Relaxed structures: monolayer MoSSe (Se side down) on IrTe2

The learned potential PET-MAD placed the sheet on the contact. DFT then relaxed the sheet and the contact's outer planes.

The sheet on a slab of the contact (Ir18Mo13S13Se13Te36), relaxed in r2SCAN+rVV10:
93
Lattice="-3.2367 11.2121 0 -8.0916 -8.4091 0 0 0 29.082" pbc="T T F"
Te -7.552 -6.229 7.012
Te -4.855 -3.426 7.012
Te -8.631 -2.492 7.012
Te -2.158 -0.623 7.012
Te -5.934 0.311 7.012
Te -9.71 1.246 7.012
Te -3.237 3.115 7.012
Te -7.013 4.049 7.012
Te -4.315 6.852 7.012
Ir -7.013 -4.049 8.451
Ir -4.316 -1.246 8.451
Ir -8.092 -0.311 8.451
Ir -1.618 1.557 8.451
Ir -5.394 2.492 8.451
Ir -9.171 3.426 8.451
Ir -2.697 5.295 8.451
Ir -6.473 6.229 8.451
Ir -3.776 9.032 8.451
Te -5.394 -5.606 9.838
Te -2.697 -2.803 9.838
Te -6.473 -1.869 9.838
Te 0 0 9.838
Te -3.776 0.934 9.838
Te -7.552 1.869 9.838
Te -1.079 3.737 9.838
Te -4.855 4.672 9.838
Te -2.158 7.475 9.838
Te -2.141 -0.597 12.517
Te -9.705 1.227 12.483
Te -4.334 6.868 12.514
Te -7.545 -6.235 12.551
Te -4.845 -3.426 12.568
Te -8.65 -2.49 12.559
Te -5.917 0.307 12.552
Te -3.245 3.131 12.558
Te -7.01 4.023 12.554
Ir -8.098 -0.289 13.938
Ir -9.182 3.374 13.94
Ir -3.761 9.046 13.902
Ir -7.021 -4.047 13.962
Ir -4.273 -1.234 13.959
Ir -1.621 1.567 13.958
Ir -5.389 2.481 13.987
Ir -2.737 5.326 13.964
Ir -6.456 6.205 13.958
Te -6.455 -1.845 15.315
Te -1.108 3.766 15.343
Te -8.641 5.569 15.314
Te -5.893 8.393 15.337
Te -10.254 -0.899 15.354
Te -0.017 -0.009 15.357
Te -3.755 0.937 15.388
Te -7.553 1.861 15.38
Te -4.861 4.656 15.396
Se -8.373 -5.108 18.845
Se -3.563 -2.292 18.84
Se -8.4 0.489 18.816
Se -5.176 0.493 18.818
Se -1.92 0.505 18.81
Se -9.998 3.317 18.821
Se -6.777 3.319 18.812
Se -3.534 3.304 18.804
Se -5.168 6.126 18.819
Se -1.917 6.094 18.821
Se -3.546 8.916 18.805
Se -5.157 -5.084 18.86
Se -6.785 -2.316 18.862
Mo -8.392 -6.979 20.516
Mo -8.404 -1.369 20.525
Mo -5.17 -1.36 20.534
Mo -1.925 -1.361 20.507
Mo -10.015 1.438 20.5
Mo -6.784 1.442 20.504
Mo -3.545 1.436 20.499
Mo -8.387 4.245 20.523
Mo -5.154 4.245 20.5
Mo -1.921 4.231 20.514
Mo -3.539 7.045 20.503
Mo -6.774 7.053 20.534
Mo -6.776 -4.172 20.554
S -3.536 -2.286 22.05
S -8.402 0.511 22.032
S -5.165 0.519 22.035
S -1.929 0.503 22.029
S -10.01 3.298 22.036
S -6.766 3.308 22.031
S -3.545 3.3 22.026
S -5.146 6.108 22.035
S -1.933 6.103 22.037
S -3.54 8.915 22.024
S -8.406 -5.117 22.054
S -5.147 -5.107 22.064
S -6.787 -2.292 22.065

The sheet on a slab of the contact (Ir28Mo21S21Se21Te56), relaxed in r2SCAN+rVV10:
147
Lattice="-11.3283 8.4091 0 -11.3283 -8.4091 0 0 0 28.8477" pbc="T T F"
Te -11.059 -6.207 7.064
Te -8.631 -3.204 7.064
Te -12.677 -2.603 7.064
Te -16.723 -2.002 7.064
Te -2.158 -0.801 7.064
Te -6.204 -0.2 7.064
Te -10.249 0.4 7.064
Te -14.295 1.001 7.064
Te -18.341 1.602 7.064
Te -3.776 2.803 7.064
Te -7.822 3.404 7.064
Te -11.868 4.004 7.064
Te -15.914 4.605 7.064
Te -9.44 7.008 7.064
Ir -6.743 -4.605 8.442
Ir -10.789 -4.004 8.442
Ir -14.835 -3.404 8.442
Ir -4.316 -1.602 8.442
Ir -8.361 -1.001 8.442
Ir -12.407 -0.4 8.442
Ir -16.453 0.2 8.442
Ir -20.499 0.801 8.442
Ir -1.888 1.401 8.442
Ir -5.934 2.002 8.442
Ir -9.98 2.603 8.442
Ir -14.025 3.203 8.442
Ir -7.552 5.606 8.442
Ir -11.598 6.207 8.442
Te -8.901 -5.406 9.796
Te -12.947 -4.805 9.796
Te -6.473 -2.403 9.796
Te -10.519 -1.802 9.796
Te -14.565 -1.201 9.796
Te -18.611 -0.601 9.796
Te 0 0 9.796
Te -4.046 0.601 9.796
Te -8.092 1.201 9.796
Te -12.137 1.802 9.796
Te -16.183 2.403 9.796
Te -5.664 4.205 9.796
Te -9.71 4.805 9.796
Te -13.756 5.406 9.796
Te -11.076 -6.129 12.442
Te -8.665 -3.121 12.446
Te -12.713 -2.543 12.434
Te -16.742 -1.959 12.436
Te -20.788 -1.326 12.448
Te -10.309 0.472 12.446
Te -14.349 1.053 12.45
Te -18.364 1.666 12.443
Te -15.13 -5.547 12.457
Te -2.184 -0.723 12.468
Te -6.243 -0.123 12.465
Te -7.863 3.474 12.46
Te -11.919 4.076 12.458
Te -15.955 4.675 12.462
Ir -13.236 -6.86 13.842
Ir -6.812 -4.474 13.831
Ir -10.837 -3.857 13.821
Ir -14.872 -3.281 13.828
Ir -18.916 -2.662 13.823
Ir -4.365 -1.467 13.843
Ir -8.434 -0.85 13.831
Ir -12.476 -0.283 13.824
Ir -16.52 0.299 13.826
Ir -20.535 0.947 13.824
Ir -5.984 2.145 13.839
Ir -10.043 2.738 13.825
Ir -14.09 3.314 13.837
Ir -11.626 6.346 13.835
Te -6.565 -2.197 15.131
Te -4.095 0.812 15.135
Te -16.28 2.567 15.133
Te -13.808 5.584 15.126
Te -11.366 -8.209 15.156
Te -8.987 -5.2 15.16
Te -12.993 -4.596 15.165
Te -17.053 -3.998 15.159
Te -10.604 -1.599 15.162
Te -14.645 -1.027 15.16
Te -18.695 -0.41 15.169
Te -8.171 1.415 15.154
Te -12.212 1.971 15.15
Te -9.76 4.994 15.154
Se -12.501 -2.498 18.442
Se -14.142 -5.337 18.495
Se -10.885 -5.31 18.463
Se -7.606 -5.288 18.509
Se -18.981 -2.501 18.461
Se -15.739 -2.506 18.456
Se -9.232 -2.503 18.484
Se -20.597 0.313 18.473
Se -17.332 0.329 18.482
Se -14.113 0.341 18.483
Se -10.877 0.32 18.469
Se -7.627 0.278 18.529
Se -1.21 0.292 18.537
Se -12.519 3.147 18.535
Se -9.276 3.108 18.487
Se -6.035 3.068 18.503
Se -10.918 5.927 18.515
Se -5.996 -2.504 18.595
Se -4.42 0.267 18.59
Se -15.716 3.144 18.571
Se -14.139 5.923 18.613
Mo -17.353 -1.562 20.148
Mo -14.117 -1.559 20.143
Mo -10.882 -1.568 20.148
Mo -10.887 -7.166 20.177
Mo -15.745 -4.365 20.171
Mo -12.508 -4.365 20.15
Mo -9.267 -4.375 20.171
Mo -7.65 -1.576 20.231
Mo -18.97 1.237 20.173
Mo -15.727 1.242 20.203
Mo -12.491 1.245 20.184
Mo -9.264 1.236 20.182
Mo -6.037 1.234 20.238
Mo -2.801 1.244 20.238
Mo -7.648 4.043 20.168
Mo -10.875 4.051 20.202
Mo -9.262 6.851 20.167
Mo -6.024 -4.375 20.258
Mo -4.413 -1.565 20.308
Mo -14.11 4.048 20.276
Mo -12.499 6.856 20.254
S -14.119 -5.264 21.709
S -10.895 -5.292 21.684
S -7.676 -5.324 21.723
S -18.965 -2.49 21.68
S -15.734 -2.485 21.673
S -12.505 -2.496 21.664
S -9.299 -2.515 21.703
S -20.589 0.306 21.691
S -17.358 0.288 21.695
S -14.104 0.286 21.698
S -10.881 0.287 21.691
S -7.673 0.305 21.742
S -1.154 0.334 21.748
S -12.466 3.09 21.746
S -9.251 3.107 21.705
S -6.034 3.135 21.715
S -10.847 5.917 21.731
S -6.058 -2.511 21.797
S -4.417 0.334 21.792
S -15.735 3.08 21.775
S -14.097 5.914 21.811
